Relaxed structures: P31c Si3N4(10-10) on P-4m2 Si3Ge(112) [diamond structure (110)]

1 cell of Si3N4(10-10) on 1 of Si3Ge(112), with [0001] along [1-10]; the film is strained by +0.1% and −2.5% in the plane and +0.8% along its normal. The learned potential PET-MAD placed the film on the substrate, for up to three pairs of terminations. DFT then relaxed up to 6 Å on each side of the interface, with the rest of the substrate held and the rest of the film rigid, and the same atoms of each slab alone.

The interface (12 Ge, 4 H, 48 N and 72 Si atoms), relaxed in r2SCAN+rVV10:
136
Lattice="5.4703 0 0 0 7.7543 0 0 0 57.6" pbc="T T F"
H 0.528 3.796 6.838
H 3.625 5.804 6.822
H 3.58 1.839 6.852
H 0.485 7.722 6.865
Si 1.407 3.798 8.045
Si 2.723 1.865 8.079
Ge 2.717 5.775 8.062
Si 1.353 7.719 8.081
Si 4.115 1.853 9.966
Ge 0.006 3.818 9.974
Si 4.096 5.774 10.001
Si 5.467 7.686 9.993
Ge 2.735 1.874 11.917
Si 1.366 3.836 11.94
Si 2.737 5.747 11.922
Si 1.374 7.663 11.898
Si 4.103 5.724 13.835
Si 4.103 1.885 13.873
Si 0 3.805 13.854
Ge 0 7.682 13.854
Si 2.735 1.875 15.793
Si 1.368 3.794 15.773
Ge 2.735 5.752 15.793
Si 1.368 7.71 15.812
Si 4.103 1.865 17.712
Ge 0 3.823 17.731
Si 0 7.7 17.731
Si 4.103 5.781 17.75
Ge 2.735 1.893 19.67
Si 1.368 3.851 19.689
Si 2.735 5.77 19.67
Si 1.368 7.69 19.651
Si 4.103 1.922 21.628
Si 0 3.841 21.608
Si 4.103 5.76 21.589
Ge 0 7.718 21.608
Si 2.735 1.911 23.547
Si 1.368 3.831 23.528
Ge 2.735 5.789 23.547
Si 1.368 7.746 23.566
Ge 5.435 3.822 25.446
Si 4.082 1.861 25.457
Si 0.024 7.736 25.5
Si 4.108 5.82 25.556
Si 1.372 3.862 27.347
Ge 2.829 1.913 27.487
Si 2.682 5.773 27.46
Si 1.348 7.708 27.463
Si 0.004 4.209 29.206
Ge 5.263 7.571 29.322
Si 4.335 2.141 29.52
Si 3.555 5.92 29.661
N 2.843 2.334 30.485
N 1.086 4.715 30.474
N 2.619 7.07 30.729
Si 2.612 4.002 30.951
Si 1.017 6.403 30.976
Si 2.685 0.897 31.473
Si 5.351 1.968 32.02
N 1.267 1.039 32.449
N 4.014 1.008 32.544
N 0.615 6.194 32.642
N 2.512 4.069 32.689
N 5.231 3.432 32.971
Si 0.978 4.626 33.267
Si 0.998 7.54 33.646
Si 3.729 3.648 33.83
Si 3.745 0.729 34.22
N 2.5 7.327 34.488
N 5.254 0.125 34.811
N 3.405 2.298 34.86
N 3.972 4.92 34.987
N 1.227 4.952 34.958
Si 2.616 5.865 35.409
Si 5.356 4.848 36.004
Si 5.358 0.036 36.528
Si 3.733 2.508 36.551
N 5.238 3.328 36.811
N 1.234 0.877 37.149
N 3.968 0.875 37.091
N 2.625 6.168 37.12
N 5.361 6.169 37.121
N 2.503 3.327 37.432
Si 2.622 0.035 37.714
Si 0.998 2.508 37.691
Si 2.62 4.851 38.243
Si 5.355 5.869 38.828
N 1.233 4.921 39.256
N 3.968 4.957 39.278
N 2.507 0.107 39.442
N 0.677 2.291 39.372
N 5.24 7.322 39.758
Si 1.004 0.733 40.035
Si 1 3.638 40.403
Si 3.735 7.515 40.597
Si 3.739 4.611 40.966
N 2.505 3.444 41.243
N 5.243 3.983 41.559
N 3.412 6.17 41.628
N 3.972 1.045 41.743
N 1.235 1.078 41.724
Si 2.622 1.991 42.172
Si 5.356 0.974 42.759
Si 5.358 3.913 43.287
Si 3.733 6.385 43.311
N 5.238 7.206 43.57
N 2.625 2.291 43.879
N 5.361 2.292 43.88
N 1.234 4.754 43.908
N 3.968 4.753 43.851
N 2.503 7.204 44.191
Si 0.998 6.385 44.45
Si 2.622 3.912 44.473
Si 2.62 0.973 45.002
Si 5.302 2.016 45.594
N 1.201 1.058 45.969
N 3.931 1.089 46.069
N 0.673 6.15 46.113
N 2.513 3.945 46.213
N 5.148 3.469 46.505
Si 0.978 4.55 46.724
Si 0.995 7.527 47.08
Si 3.701 3.721 47.498
Si 3.724 0.743 47.755
N 2.453 7.354 47.999
N 5.259 0.107 48.229
N 1.224 4.698 48.373
N 3.563 2.295 48.546
N 3.901 5.086 48.687
Si 2.341 5.877 48.921
Si 5.463 4.847 49.593
Si 0.078 7.623 49.896
Si 4.399 2.298 50.097
N 1.018 6.263 50.197
N 5.236 3.579 50.615
N 4.568 0.789 50.788

The strained slab of P31c Si3N4(10-10) alone (48 N and 36 Si atoms), relaxed in r2SCAN+rVV10:
84
Lattice="5.4703 0 0 0 7.7543 0 0 0 33.6" pbc="T T F"
N 1.847 4.671 6.506
N 2.48 7.464 6.664
N 3.746 2.371 7.103
Si 1.677 6.172 7.2
Si 2.814 3.736 7.398
Si 2.727 0.96 7.705
Si 5.07 1.993 8.363
N 1.158 1.199 8.604
N 0.833 6.165 8.742
N 3.962 0.804 8.921
N 2.51 3.966 9.063
N 5.178 3.478 9.277
Si 0.982 4.613 9.543
Si 0.963 7.589 9.796
Si 3.722 3.639 10.211
Si 3.715 0.661 10.572
N 2.411 7.338 10.788
N 5.251 0.055 11.083
N 3.422 2.261 11.181
N 1.18 4.961 11.229
N 3.926 4.926 11.324
Si 2.555 5.882 11.702
Si 5.336 4.848 12.305
Si 5.367 0.027 12.825
Si 3.742 2.498 12.848
N 5.246 3.319 13.108
N 1.242 0.868 13.446
N 3.976 0.866 13.389
N 2.634 6.158 13.417
N 5.369 6.159 13.418
N 2.512 3.318 13.729
Si 2.631 0.025 14.011
Si 1.006 2.498 13.988
Si 2.629 4.841 14.54
Si 5.364 5.86 15.125
N 1.241 4.911 15.553
N 3.977 4.948 15.575
N 2.515 0.097 15.739
N 0.685 2.282 15.669
N 5.248 7.313 16.055
Si 1.012 0.724 16.332
Si 1.009 3.628 16.7
Si 3.744 7.506 16.894
Si 3.747 4.601 17.264
N 2.514 3.435 17.54
N 5.252 3.974 17.856
N 3.421 6.16 17.925
N 3.98 1.035 18.04
N 1.243 1.068 18.021
Si 2.631 1.981 18.469
Si 5.364 0.964 19.056
Si 5.367 3.904 19.584
Si 3.742 6.375 19.608
N 5.246 7.196 19.868
N 3.976 4.743 20.148
N 2.634 2.281 20.177
N 5.369 2.282 20.178
N 1.242 4.745 20.206
N 2.512 7.195 20.488
Si 1.006 6.375 20.747
Si 2.631 3.902 20.77
Si 2.629 0.964 21.299
Si 5.31 2.006 21.891
N 1.209 1.049 22.266
N 3.94 1.079 22.366
N 0.681 6.14 22.41
N 2.522 3.936 22.51
N 5.157 3.46 22.802
Si 0.987 4.54 23.021
Si 1.003 7.518 23.377
Si 3.71 3.711 23.795
Si 3.733 0.733 24.052
N 2.462 7.345 24.296
N 5.268 0.097 24.526
N 1.232 4.688 24.67
N 3.572 2.285 24.843
N 3.909 5.076 24.984
Si 2.35 5.868 25.218
Si 0.001 4.837 25.89
Si 0.086 7.613 26.193
Si 4.407 2.288 26.395
N 1.027 6.253 26.494
N 5.245 3.57 26.912
N 4.577 0.779 27.085

The interface (12 Ge, 4 H, 48 N and 72 Si atoms), relaxed in r2SCAN+rVV10:
136
Lattice="5.4703 0 0 0 7.7543 0 0 0 57.6" pbc="T T F"
H 3.625 5.804 6.934
H 3.58 1.839 6.965
H 0.528 3.796 6.95
H 0.485 7.722 6.977
Si 2.723 1.865 8.191
Si 1.407 3.798 8.158
Ge 2.717 5.775 8.175
Si 1.353 7.719 8.194
Si 4.115 1.853 10.078
Ge 0.006 3.818 10.087
Si 4.096 5.774 10.113
Si 5.467 7.686 10.106
Ge 2.735 1.874 12.03
Si 2.737 5.747 12.034
Si 1.374 7.663 12.01
Si 1.366 3.836 12.053
Si 4.103 5.724 13.947
Si 4.103 1.885 13.986
Si 0 3.805 13.967
Ge 0 7.682 13.967
Si 2.735 1.875 15.905
Si 1.368 3.794 15.886
Ge 2.735 5.752 15.905
Si 1.368 7.71 15.924
Si 4.103 1.865 17.824
Ge 0 3.823 17.844
Si 0 7.7 17.844
Si 4.103 5.781 17.863
Ge 2.735 1.893 19.782
Si 1.368 3.851 19.802
Si 2.735 5.77 19.782
Si 1.368 7.69 19.763
Si 4.103 1.922 21.74
Si 0 3.841 21.721
Si 4.103 5.76 21.702
Ge 0 7.718 21.721
Si 1.368 3.831 23.64
Si 2.735 1.911 23.659
Ge 2.735 5.789 23.659
Si 1.368 7.746 23.679
Ge 5.422 3.802 25.511
Si 4.061 1.856 25.611
Si 4.121 5.83 25.628
Si 0.048 0.023 25.688
Si 1.354 3.786 27.408
Si 2.549 5.811 27.399
Si 1.377 0.043 27.741
Ge 2.978 2.025 27.761
Si 5.171 3.594 29.012
Si 3.886 5.539 29.215
Ge 0.138 7.075 29.759
Si 0.593 4.653 30.979
Si 3.447 5.343 31.516
Si 4.507 0.536 31.586
N 4.701 4.252 31.997
N 1.934 4.688 32.069
N 3.263 1.711 32.187
N 0.285 1.598 32.284
N 3.843 6.855 32.263
Si 4.535 2.734 32.758
Si 1.791 1.563 33.124
Si 1.782 4.548 33.812
Si 3.389 7.014 33.918
N 1.888 0.083 34.041
N 1.776 2.895 34.312
N 0.443 5.397 34.448
N 3.144 5.395 34.438
N 4.503 2.955 34.463
N 4.629 0.081 34.766
Si 4.518 4.574 35.023
Si 0.68 7.031 34.975
Si 4.526 1.618 35.541
Si 1.794 2.632 36.063
N 0.452 1.689 36.533
N 3.17 1.723 36.558
N 4.647 4.643 36.736
N 1.027 6.816 36.651
N 1.915 4.088 37.031
Si 0.681 5.253 37.308
Si 0.684 0.403 37.676
Si 3.42 4.281 37.87
Si 3.416 1.376 38.24
N 4.65 0.21 38.516
N 1.912 0.749 38.832
N 3.743 2.935 38.901
N 0.45 5.597 38.997
N 3.183 5.564 39.016
Si 4.533 6.511 39.445
Si 1.799 5.494 40.032
Si 1.797 0.679 40.56
Si 3.422 3.15 40.584
N 1.917 3.971 40.844
N 3.187 1.518 41.124
N 0.451 1.52 41.182
N 1.794 6.811 41.154
N 4.53 6.81 41.153
N 4.652 3.97 41.464
Si 4.533 0.677 41.746
Si 0.687 3.15 41.723
Si 4.535 5.493 42.275
Si 1.8 6.512 42.861
N 0.452 5.563 43.288
N 3.187 5.6 43.311
N 1.008 2.934 43.405
N 4.648 0.75 43.474
N 1.915 0.21 43.791
Si 0.681 1.376 44.067
Si 0.684 4.28 44.435
Si 3.42 0.404 44.63
Si 3.416 5.253 44.999
N 4.65 4.087 45.275
N 1.912 4.626 45.591
N 0.456 1.691 45.745
N 3.177 1.689 45.728
N 3.743 6.812 45.661
Si 4.537 2.606 46.162
Si 1.821 1.594 46.772
Si 1.835 4.542 47.309
Si 3.455 7.032 47.389
N 1.978 0.158 47.71
N 4.526 2.887 47.844
N 3.246 5.369 47.831
N 1.845 2.917 47.856
N 0.589 5.255 48.201
N 4.656 0.04 48.338
Si 4.574 4.504 48.362
Si 4.525 1.601 49.011
Si 0.844 7.658 49.056
Si 1.759 2.514 49.533
N 0.531 1.484 49.811
Si 0.861 5.286 50.014
N 3.33 2.05 50.16
N 4.71 4.577 50.173
N 1.338 6.771 50.361
N 1.842 3.976 50.516
Si 3.47 3.653 50.686

The strained slab of P31c Si3N4(10-10) alone (48 N and 36 Si atoms), relaxed in r2SCAN+rVV10:
84
Lattice="5.4703 0 0 0 7.7543 0 0 0 33.6" pbc="T T F"
Si 0.739 3.679 7.263
N 4.586 4 7.423
N 4.068 6.79 7.567
N 0.603 2.078 7.79
N 1.977 4.601 7.762
Si 3.594 5.302 7.928
N 3.274 1.501 8.131
Si 4.5 2.536 8.409
Si 1.797 1.617 8.933
Si 3.586 7.672 8.881
N 1.932 0.054 9.601
Si 1.838 4.513 9.574
N 3.332 5.264 9.734
N 1.8 2.898 10.109
N 4.591 2.932 10.092
N 0.518 5.382 10.115
N 4.729 0.178 10.216
Si 0.728 7.046 10.545
Si 4.579 4.558 10.64
Si 4.568 1.604 11.173
Si 1.816 2.611 11.791
N 0.454 1.698 12.222
N 3.207 1.699 12.209
N 1.004 6.828 12.266
N 4.643 4.66 12.36
N 1.931 4.093 12.681
Si 0.697 5.258 12.958
Si 0.7 0.409 13.325
Si 3.436 4.286 13.52
Si 3.432 1.382 13.889
N 4.666 0.215 14.165
N 1.927 0.754 14.481
N 3.758 2.941 14.551
N 0.466 5.603 14.646
N 3.199 5.57 14.665
Si 4.548 6.516 15.094
Si 1.815 5.499 15.681
Si 1.812 0.684 16.209
Si 3.437 3.156 16.233
N 1.933 3.977 16.493
N 0.467 1.525 16.831
N 3.203 1.524 16.773
N 1.81 6.817 16.803
N 4.546 6.816 16.802
N 4.667 3.975 17.114
Si 4.549 0.683 17.396
Si 0.703 3.156 17.372
Si 4.55 5.499 17.924
Si 1.815 6.518 18.51
N 0.467 5.569 18.937
N 3.202 5.605 18.96
N 4.664 0.755 19.124
N 1.023 2.94 19.054
N 1.931 0.216 19.44
Si 0.697 1.381 19.717
Si 0.7 4.286 20.085
Si 3.436 0.409 20.279
Si 3.432 5.259 20.648
N 4.666 4.092 20.925
N 1.927 4.632 21.241
N 3.758 6.818 21.31
N 0.472 1.696 21.395
N 3.193 1.695 21.377
Si 4.552 2.612 21.811
Si 1.837 1.6 22.422
Si 1.851 4.548 22.958
Si 3.471 7.038 23.038
N 1.994 0.164 23.359
N 1.861 2.923 23.506
N 4.541 2.893 23.493
N 3.261 5.375 23.48
N 0.605 5.261 23.85
N 4.671 0.045 23.987
Si 4.59 4.51 24.012
Si 4.541 1.607 24.661
Si 0.86 7.664 24.705
Si 1.775 2.519 25.182
N 0.546 1.49 25.46
Si 0.877 5.291 25.664
N 3.346 2.055 25.809
N 4.726 4.583 25.823
N 1.354 6.777 26.01
N 1.857 3.982 26.165
Si 3.486 3.658 26.335
